Relaxed point defects in Y4Rh3Pt9 (Pm-3m)

Each is one defect in a periodic cell, named by the atoms that it adds and removes. Nearby atoms may have rearranged, and its site needn't be the most stable one. Unless it was free, the lattice is the bulk crystal's, which may come from another functional.

One interstitial H atom (HPt36Rh12Y16, net moment 7.4 μB), relaxed in r2SCAN with the lattice free:
65
Lattice="-0.0002 8.1603 0 8.1601 8.1601 0 16.3202 16.3202 -16.3205" pbc="T T T"
Pt 16.297 20.373 -14.301
Y 18.316 22.434 -14.305
Rh 16.296 24.453 -14.318
Pt 20.376 24.453 -14.301
Y 18.316 26.472 -14.305
Y 22.437 26.472 -14.305
Pt 20.377 28.533 -14.295
Y 22.437 30.594 -14.305
Pt 14.261 20.373 -12.25
Pt 18.332 20.373 -12.25
Pt 20.377 22.418 -12.25
Pt 20.377 26.488 -12.25
Pt 14.269 16.293 -12.245
Pt 16.297 18.32 -12.245
Pt 16.297 22.426 -12.245
Pt 18.324 24.453 -12.245
Pt 12.217 16.293 -10.196
Y 14.272 18.317 -10.189
Pt 12.216 20.373 -10.204
Pt 16.297 20.373 -10.196
Y 14.272 22.428 -10.189
Y 18.321 22.428 -10.189
Rh 16.297 24.453 -10.2
Y 18.321 26.478 -10.189
Pt 10.167 12.213 -8.165
Pt 12.216 14.262 -8.165
Rh 10.172 16.293 -8.165
Rh 14.261 16.293 -8.165
Pt 12.216 18.323 -8.165
Rh 16.297 18.329 -8.165
Pt 14.266 20.373 -8.165
Rh 16.296 22.417 -8.165
H 16.286 24.442 -8.165
Pt 8.136 12.213 -6.133
Y 10.161 14.268 -6.14
Rh 8.137 16.293 -6.129
Pt 12.217 16.293 -6.133
Y 10.161 18.317 -6.14
Y 14.272 18.317 -6.14
Pt 12.216 20.373 -6.125
Y 14.272 22.428 -6.14
Pt 6.109 8.133 -4.084
Pt 8.136 10.16 -4.084
Pt 6.101 12.213 -4.079
Pt 10.172 12.213 -4.079
Pt 8.136 14.265 -4.084
Pt 12.216 14.258 -4.079
Pt 10.164 16.293 -4.084
Pt 12.216 18.328 -4.079
Pt 4.056 8.133 -2.028
Y 6.117 10.152 -2.024
Pt 4.056 12.213 -2.034
Pt 8.136 12.213 -2.028
Y 6.117 14.274 -2.024
Y 10.156 14.274 -2.024
Rh 8.136 16.293 -2.011
Y 10.155 18.312 -2.024
Pt 2.001 4.053 -0.004
Pt 4.056 6.108 -0.004
Rh 1.984 8.133 -0.004
Rh 6.128 8.133 -0.004
Rh 8.136 10.141 -0.004
Pt 4.056 10.158 -0.004
Pt 6.112 12.213 -0.004
Rh 8.136 14.285 -0.004
